Relaxed structures: amorphous Y31Si24Zr24Hf21 oxide

A learned potential made each cell by melting and quenching, and DFT then relaxed it at 0 K.

A cell of the glass, with its volume free (Hf7O63Si8Y10Zr9), relaxed in r2SCAN+rVV10:
97
Lattice="10.7655 0 0 0 10.7655 0 0 0 10.7655" pbc="T T T"
Zr 5.846 3.168 0.195
O 8.668 6.206 0.309
Zr 1.878 7.863 0.448
Si 9.535 4.856 0.545
O 4.093 7.272 0.603
O 6.104 1.113 0.766
Hf 2.073 4.196 0.844
Y 8.478 8.205 1.231
O 0.88 0.241 1.308
O 3.514 1.204 1.31
O 8.503 3.827 1.321
O 0.136 4.941 1.383
O 10.665 7.903 1.444
O 4.892 9.7 1.435
O 8.469 10.338 1.432
Si 4.973 8.126 1.688
O 6.457 7.495 1.799
O 5.517 3.129 2.283
O 2.494 5.785 2.334
O 1.824 3.109 2.499
O 2.001 8.573 2.466
Zr 5.202 1.015 2.669
Hf 1.909 1.122 2.754
Si 8.445 3.462 2.913
Si 0.478 8.331 2.937
O 8.191 1.915 3.088
O 4.387 7.648 3.193
Si 3.577 6.237 3.44
Zr 8.39 10.701 3.352
O 4.847 5.209 3.472
O 7.21 4.308 3.658
Y 0.81 4.946 3.689
O 8.057 8.537 3.666
O 10.354 9.493 3.663
O 6.439 10.613 3.708
O 9.624 4.022 3.849
O 3.515 0.448 3.857
Si 5.607 3.764 3.952
O 0.135 7.124 4.035
Y 6.564 6.936 4.064
O 0.644 1.056 4.298
O 5.278 2.226 4.477
O 2.91 6.144 4.919
O 1.485 3.632 5.177
O 8.387 6.503 5.215
Hf 9.366 8.224 5.194
O 8.963 0.083 5.452
O 5.753 4.418 5.622
Hf 4.237 0.504 5.784
Y 8.3 4.482 5.757
O 5.551 7.283 6.025
Hf 0.406 0.344 6.065
O 2.289 0.001 6.319
Zr 4.222 5.925 6.525
O 0.03 9.025 6.481
O 6.35 0.29 6.58
Si 7.935 0.646 6.596
O 7.996 2.3 6.55
Si 0.855 3.614 6.608
O 4.053 2.068 6.899
O 10.236 4.446 6.879
O 8.04 8.748 6.862
O 4.333 9.552 6.939
O 0.465 2.112 7.203
Y 5.985 2.928 7.577
O 1.873 4.395 7.633
Zr 6.097 8.94 7.614
O 7.614 4.627 7.858
O 8.628 0.301 8.032
O 4.575 4.618 8.119
O 3.352 6.977 8.057
Y 2.362 9.326 8.118
O 9.402 6.887 8.203
Zr 9.688 8.96 8.384
Y 9.234 2.782 8.529
Y 0.566 5.919 8.624
O 0.395 10.431 8.611
Y 3.028 2.802 8.69
O 6.035 7.191 8.798
Zr 7.726 6.116 9.143
O 2.716 0.68 9.223
O 5.822 10.077 9.309
O 0.741 7.998 9.363
O 4.868 2.066 9.537
O 7.301 2.552 9.523
Zr 4.398 5.983 9.724
O 9.871 4.52 9.753
O 8.38 8.885 9.888
Hf 0.832 0.867 10.236
O 9.74 1.473 10.175
Y 7.766 0.365 10.264
O 1.423 2.85 10.279
O 6.241 5.112 10.321
O 2.083 5.926 10.346
O 2.906 9.292 10.312
Hf 4.327 0.154 10.483
O 3.911 4.153 10.754

A cell of the glass, with its volume free (Hf7O66Si9Y12Zr8), relaxed in r2SCAN+rVV10:
102
Lattice="10.9408 0 0 0 10.9408 0 0 0 10.9408" pbc="T T T"
O 0.806 4.63 0.024
O 0.426 7.704 0.42
O 4.105 9.891 0.444
O 8.126 1.172 0.554
O 8.277 7.166 0.573
Hf 2.437 8.213 0.661
O 1.472 1.81 0.787
O 8.907 3.958 0.942
Y 10.26 1.899 0.957
O 3.075 6.192 1.049
Y 10.316 5.947 1.096
Y 2.511 3.845 1.271
Y 6.047 2.076 1.488
O 6.063 10.937 1.564
O 1.593 9.808 1.667
Zr 8.173 10.344 1.655
O 3.901 2.144 1.944
O 6.02 6.004 1.95
Si 4.958 9.704 1.977
O 10.058 0.134 2.174
Zr 2.355 0.71 2.171
O 3.929 8.3 2.157
O 6.371 8.808 2.294
Hf 7.562 7.221 2.476
Si 8.732 3.928 2.582
O 9.184 8.619 2.606
Zr 4.301 6.346 2.754
O 10.077 3.108 2.972
O 8.607 5.476 3.024
O 7.522 2.975 3.072
O 0.359 5.519 3.087
Hf 0.077 9.514 3.116
O 4.051 10.538 3.109
O 3.536 4.609 3.205
O 1.713 2.628 3.303
O 1.222 7.885 3.774
O 1.456 0.033 3.938
O 7.913 0.445 3.886
O 5.65 1.737 3.949
Y 3.77 2.627 4.215
Si 7.189 1.837 4.305
Hf 0.476 3.779 4.381
Si 0.486 6.582 4.38
O 7.399 7.522 4.487
O 4.705 7.089 4.724
O 10.43 9.847 4.998
O 10.023 6.831 5.149
O 6.558 4.894 5.176
Y 3.594 9.923 5.192
O 1.409 5.542 5.292
O 9.575 4.144 5.356
Si 6.047 7.765 5.391
O 5.786 9.365 5.629
Zr 8.274 5.777 5.674
Y 8.426 10.179 5.677
O 3.04 1.047 5.788
O 7.447 2.311 5.826
Hf 0.761 0.348 5.861
O 0.759 2.576 5.982
O 4.022 3.777 5.992
O 9.766 0.892 6.366
Y 3.374 5.854 6.43
O 1.801 9.649 6.477
O 6.732 7.214 6.76
Zr 9.386 2.769 6.906
Zr 5.983 3.924 6.85
O 3.791 7.944 7.096
Y 2.648 2.547 7.422
O 7.928 4.567 7.394
O 7.607 10.35 7.634
O 5.029 5.342 7.878
O 1.225 0.844 7.994
O 2.233 4.714 7.988
Y 6.048 8.928 8.102
O 4.852 2.551 8.163
Zr 2.354 8.742 8.228
O 10.379 3.813 8.394
O 0.697 7.39 8.456
O 10.11 9.966 8.459
O 8.249 2.095 8.553
O 4.042 10.075 8.734
Zr 0.612 5.276 9.049
O 8.197 7.907 8.984
Si 0.356 0.02 9.088
Hf 8.312 0.224 9.362
Y 8.316 4.056 9.652
Hf 10.124 8.227 9.704
Si 4.871 2.73 9.767
O 9.789 6.064 9.825
O 3.087 7.611 9.808
O 1.28 9.81 9.805
O 6.319 10.599 9.809
O 10.336 1.017 9.908
O 6.873 5.598 9.943
Y 4.597 5.972 9.966
Si 7.359 7.121 10.14
O 5.893 7.846 10.12
Si 4.727 10.695 10.07
O 4.331 1.302 10.37
O 6.309 3.039 10.417
O 3.84 3.851 10.351
O 8.937 9.689 10.817

A cell of the glass, with its volume free (Hf8O63Si8Y10Zr8), relaxed in r2SCAN+rVV10:
97
Lattice="10.7614 0 0 0 10.7614 0 0 0 10.7614" pbc="T T T"
O 1.973 8.101 0.026
Hf 6.844 9.532 0.206
O 7.453 0.938 0.345
O 0.401 1.51 0.388
O 10.57 6.77 0.369
O 10.261 9.566 0.433
Y 3.784 3.821 0.512
O 8.021 8.007 0.511
O 5.111 8.505 0.782
O 3.466 6.022 0.97
O 1.369 4.284 1.114
Si 7.329 4.831 1.334
Hf 1.406 10.199 1.284
O 5.097 2.217 1.421
Si 0.955 2.724 1.37
O 5.768 5.157 1.395
Hf 1.554 6.549 1.571
Zr 9.389 7.649 1.846
O 2.303 2.013 1.95
O 7.681 3.377 2.07
O 6.745 10.126 2.121
Zr 6.712 1.465 2.222
O 8.296 5.82 2.222
O 0.726 8.341 2.338
O 2.979 9.751 2.434
O 10.534 2.607 2.599
Zr 4.917 9.347 2.808
O 3.762 4.105 2.927
Zr 4.614 5.92 2.943
O 0.124 5.944 3.026
O 0.646 0.133 3.223
O 2.841 6.936 3.219
Hf 3.821 2.184 3.262
O 5.089 0.565 3.406
O 5.704 7.596 3.413
O 8.819 8.746 3.418
O 8.806 0.734 3.506
Y 9.22 4.276 3.502
Si 10.394 1.296 3.652
Y 1.98 8.84 4.194
Si 8.502 10.015 4.315
O 5.681 2.606 4.375
O 5.882 5.306 4.537
Si 0.58 5.745 4.605
O 1.362 4.346 4.664
O 4.222 9.259 4.827
O 7.04 10.069 5.015
O 3.1 1.776 5.081
O 10.531 1.994 5.111
O 7.901 3.601 5.118
Si 6.281 3.881 5.202
O 9.836 5.522 5.238
O 1.17 7.001 5.403
Y 5.786 7.718 5.626
O 9.524 10.024 5.6
Y 5.129 0.536 5.694
Hf 1.669 2.904 6.047
O 1.777 9.305 6.352
O 4.269 6.501 6.612
O 7.717 7.91 6.642
O 5.845 3.848 6.765
Y 8.908 2.729 6.892
Y 9.425 6.675 7.042
O 6.871 1.097 7.144
Hf 0.27 10.351 7.069
Y 2.409 7.343 7.227
O 5.657 9.491 7.212
Zr 7.902 9.911 7.247
O 1.374 1.284 7.304
O 0.171 3.688 7.294
O 2.764 4.043 7.263
O 9.423 0.723 7.738
O 3.944 0.577 7.95
O 9.951 8.728 7.935
Zr 4.613 4.949 8.007
O 8.555 4.917 8.009
O 0.557 6.57 8.396
Si 4.633 9.906 8.402
O 3.602 8.692 8.661
Zr 1.21 4.507 8.835
O 8.302 2.654 9.15
O 2.914 5.8 9.115
O 0.822 10.269 9.071
Hf 2.286 1.028 9.156
Y 6.231 1.754 9.192
O 5.424 6.41 9.195
O 7.923 9.935 9.245
O 4.974 3.47 9.441
Si 8.755 4.217 9.456
O 2.252 2.932 9.746
O 5.438 10.403 9.703
Hf 0.188 8.241 9.765
O 10.288 4.147 9.926
Y 9.446 0.688 9.968
Zr 4.065 7.321 10.251
O 7.777 4.835 10.561
O 2.779 0.08 10.756

A cell of the glass, with its volume free (Hf7O66Si8Y12Zr9), relaxed in r2SCAN+rVV10:
102
Lattice="11.12 0 0 0 11.12 0 0 0 11.12" pbc="T T T"
O 4.672 8.587 0.084
Si 9.732 11.004 0.216
O 8.912 1.284 0.538
O 5.677 3.232 0.561
O 2.268 10.12 0.712
Zr 10.466 2.949 0.79
Si 5.92 7.976 0.899
Y 4.587 10.68 0.882
O 2.746 4.464 0.98
O 0.861 1.569 1.097
O 9.364 7.689 1.378
O 5.514 6.557 1.533
O 2.473 7.266 1.505
O 10.607 10.409 1.487
Zr 7.255 2.366 1.637
O 8.673 3.735 1.586
Si 2.514 8.846 1.716
O 6.481 9.12 1.925
O 6.094 0.679 1.969
Y 3.967 3.124 2.044
O 11.092 4.286 2.116
O 3.166 1.066 2.513
Zr 1.282 0.222 2.595
Y 1.658 5.476 2.63
O 3.776 9.354 2.637
Zr 10.434 8.553 2.836
O 1.284 9.106 2.793
O 8.335 1.05 3.054
O 6.389 3.611 3.144
Y 9.32 4.93 3.303
O 3.764 5.012 3.265
Hf 5.675 5.709 3.316
Zr 7.155 10.421 3.341
O 10.82 6.6 3.498
O 9.038 9.641 3.688
O 11.015 1.102 3.786
O 7.58 6.191 3.876
Si 9.457 1.334 4.178
O 9.42 2.946 4.442
O 5.254 7.413 4.398
O 1.537 3.793 4.554
Y 3.275 8.453 4.631
O 2.08 10.718 4.633
O 6.208 0.512 4.661
Y 3.982 0.699 4.683
O 4.233 2.818 4.667
O 2.1 6.459 4.983
O 11.062 8.694 4.993
Zr 3.352 4.574 5.322
O 7.196 9.23 5.269
Y 6.351 3.134 5.437
O 5.34 5.133 5.371
O 9.062 0.506 5.515
Hf 0.136 6.815 5.623
Hf 6.938 7.085 5.633
O 10.134 5.018 5.7
Zr 0.128 3.076 5.762
Zr 9.309 9.438 5.903
O 4.709 9.729 5.864
O 8.948 7.457 6.08
O 7.531 4.904 6.388
Hf 1.581 10.792 6.632
Hf 6.437 10.775 6.586
O 0.424 1.348 6.705
O 2.511 8.816 6.732
O 3.218 0.859 6.763
Si 9.021 4.538 6.901
O 5.928 1.565 6.973
O 9.337 2.954 7.083
O 3.439 3.983 7.221
O 10.834 10.004 7.267
O 0.834 4.021 7.414
O 6.033 7.53 7.464
O 8.169 10.395 7.523
O 0.457 7.007 7.564
Hf 4.428 8.777 7.715
Y 9.725 0.804 7.907
O 9.227 5.413 8.197
Si 2.219 3.819 8.286
O 5.251 10.49 8.308
Hf 4.335 1.384 8.441
Zr 1.397 8.416 8.684
O 1.949 10.422 8.687
O 2.413 2.326 8.918
O 3.3 7.748 8.956
O 5.269 2.945 9.133
Y 7.366 6.227 9.112
O 2.131 5.01 9.349
Y 11.03 5.659 9.381
O 9.306 7.274 9.854
O 10.592 0.295 9.997
O 7.456 4.251 9.968
O 5.239 5.464 10.008
O 10.795 3.642 10.209
Si 5.887 3.971 10.189
Y 1.726 0.747 10.313
O 3.962 0.74 10.344
O 1.032 7.382 10.284
Y 3.285 6.263 10.716
O 8.735 9.77 10.931
O 7.152 7.687 10.957
Si 8.754 8.141 11.074

A cell of the glass, with its volume free (Hf8O65Si9Y10Zr8), relaxed in r2SCAN+rVV10:
100
Lattice="10.8057 0 0 0 10.8057 0 0 0 10.8057" pbc="T T T"
O 5.713 9.171 0.061
O 7.945 1.694 0.21
O 7.486 6.456 0.331
Si 1.447 9.606 0.448
Hf 0.037 5.197 0.493
O 4.058 6.246 0.509
O 8.447 9.849 0.52
Zr 6.504 0.194 0.805
Si 2.897 5.262 1.048
Y 1.323 2.055 1.204
O 2.252 10.745 1.324
O 0.317 8.991 1.471
O 10.2 0.774 1.571
Zr 5.74 4.11 1.584
O 5.875 2.049 1.749
O 10.688 3.674 1.72
O 1.657 6.036 1.746
O 9.939 6.474 1.684
O 3.531 3.998 1.885
O 7.759 4.378 1.994
Y 8.837 2.508 2.111
Y 5.141 8.067 2.085
Hf 8.088 6.42 2.349
O 5.139 10.463 2.331
O 7.521 8.341 2.377
Zr 9.237 9.81 2.51
O 7.686 0.38 2.597
O 5.85 5.968 2.599
O 3.13 8.559 2.701
Y 1.046 7.648 3.093
Zr 3.12 10.493 3.183
O 2.089 1.797 3.29
Hf 6.185 1.343 3.642
O 5.532 3.575 3.707
O 9.759 8.256 3.882
Zr 3.474 3.26 4.08
O 4.289 1.175 4.324
O 7.882 2.37 4.269
O 2.265 4.838 4.261
O 1.442 9.947 4.32
O 9.728 0.453 4.413
O 7.916 5.93 4.398
O 5.36 7.598 4.497
Hf 5.826 5.594 4.643
O 0.129 6.013 4.807
O 6.112 10.352 4.885
O 2.222 7.359 5.093
Y 0.971 1.258 5.156
Si 8.879 1.582 5.274
Si 1.659 5.845 5.366
Hf 9.295 6.962 5.419
O 3.624 10.078 5.623
O 4.39 4.577 5.675
Si 4.92 0.274 5.847
O 2.678 2.561 5.813
O 10.028 2.565 5.885
Hf 6.151 8.58 6.071
O 8.106 8.504 6.168
Hf 1.997 9.031 6.237
O 5.538 1.71 6.343
O 8.084 0.755 6.419
O 6.287 6.38 6.47
O 1.9 5.473 6.931
O 0.109 8.037 6.869
O 0.972 10.7 6.963
Zr 3.246 3.879 7.226
O 5.487 10.216 7.25
O 9.586 5.91 7.276
Y 9.47 9.994 7.275
O 2.969 8.322 7.821
Zr 6.79 1.396 7.981
O 1.404 3 7.953
Si 5.811 6.304 8.015
O 7.839 2.964 8.105
Y 9.914 3.507 8.055
Si 10.317 7.091 8.143
O 10.019 1.072 8.301
O 4.384 5.635 8.301
O 5.814 7.942 8.298
O 3.23 0.538 8.427
O 4.501 2.907 8.531
Hf 1.24 1.195 8.74
O 7.156 5.834 8.769
O 9.361 8.23 8.787
O 7.849 10.574 8.922
Y 4.321 9.519 9.107
O 0.431 6.477 9.329
Y 2.632 6.681 9.287
Si 3.985 1.669 9.39
O 5.34 0.864 9.856
Y 7.547 8.341 9.93
O 9.165 4.686 10.086
O 0.637 10.426 10.073
O 0.033 2.293 10.163
Si 7.585 5.109 10.163
Zr 9.447 0.641 10.288
O 2.754 1.95 10.36
O 6.403 4.085 10.515
O 2.526 8.64 10.499
O 2.009 4.729 10.558

A cell of the glass, with its volume free (Hf7O66Si8Y12Zr9), relaxed in r2SCAN+rVV10:
102
Lattice="11.0006 0 0 0 11.0006 0 0 0 11.0006" pbc="T T T"
O 0.894 10.664 0.145
Y 5.901 8.025 0.23
O 5.207 0.675 0.344
Zr 0.729 1.93 0.445
O 1.215 4.008 0.472
O 5.866 3.387 0.795
O 3.913 9.066 0.826
Si 10.832 4.709 1.032
Zr 3.274 5.99 0.956
O 9.889 3.358 1.076
O 7.893 7.646 1.244
O 7.675 0.892 1.283
O 2.79 1.343 1.313
O 10.556 8.47 1.307
Zr 7.914 3.042 1.496
Si 0.353 9.866 1.458
Si 6.17 0.321 1.59
Zr 8.542 9.669 1.627
O 6.445 9.744 1.715
O 4.87 6.906 1.935
Hf 4.414 2.67 2.029
O 3.277 4.292 2.039
O 2.24 7.114 2.187
O 10.236 10.853 2.196
O 0.118 5.288 2.493
O 1.6 9.658 2.478
O 0.67 1.979 2.602
O 7.589 4.699 2.668
Zr 3.673 8.541 2.816
O 5.576 1.101 2.869
Hf 2.12 0.541 3.273
Y 7.337 6.952 3.263
O 8.436 2.354 3.41
O 8.708 8.792 3.445
Y 0.4 7.32 3.481
Y 1.676 3.986 3.639
O 3.183 2.165 3.842
O 5.388 3.383 3.762
O 5.461 8.327 3.837
O 3.759 10.505 3.764
Zr 10.188 1.318 4.109
Hf 7.186 3.576 4.434
O 9.359 6.622 4.507
O 0.005 3.162 4.73
O 2.719 7.97 4.671
O 0.855 0.385 4.796
O 1.391 5.796 4.841
Zr 4.741 1.227 4.991
O 8.936 10.898 4.976
Si 5.843 9.01 5.224
O 0.09 8.601 5.316
O 6.134 10.604 5.312
O 3.889 5.509 5.503
Si 2.66 6.566 5.528
O 7.21 8.167 5.523
Hf 9.17 8.881 5.468
O 7.482 5.221 5.592
O 6.615 2.08 5.713
Si 8.964 5.912 5.919
O 9.452 2.093 6.19
Si 10.574 3.303 6.308
O 3.947 2.509 6.397
O 3.371 10.908 6.428
O 9.933 4.77 6.474
O 4.983 8.567 6.528
Hf 7.867 0.68 6.575
Y 1.623 9.337 6.679
O 2.359 7.113 7.049
O 8.937 7.12 6.992
O 0.941 3.213 7.148
Hf 4.5 4.338 7.08
O 8.787 9.904 7.32
Y 2.276 1.553 7.689
Y 6.858 7.616 7.754
O 6.34 0.068 7.877
O 5.396 6.03 7.931
Hf 4.577 10.093 7.872
O 0.684 10.998 7.854
O 3.066 4.769 8.269
O 8.369 1.403 8.485
O 5.716 3.392 8.471
O 2.929 9.106 8.688
Zr 3.553 7.032 8.81
O 10.04 3.617 8.878
Zr 10.049 10.394 8.949
O 4.019 0.713 9.002
O 10.717 8.609 8.977
Y 1.065 4.464 9.197
O 5.37 8.607 9.154
Y 6.14 1.545 9.467
Si 9.178 2.444 9.469
O 1.721 2.244 9.743
O 7.5 6.753 9.686
Y 6.375 4.891 9.854
O 2.22 6.411 10.17
O 10.085 1.336 10.282
O 7.893 3.058 10.325
Y 9.469 7.515 10.398
O 4.742 6.201 10.474
O 8.782 9.706 10.569
Y 3.144 10.705 10.737
O 10.417 5.66 10.826
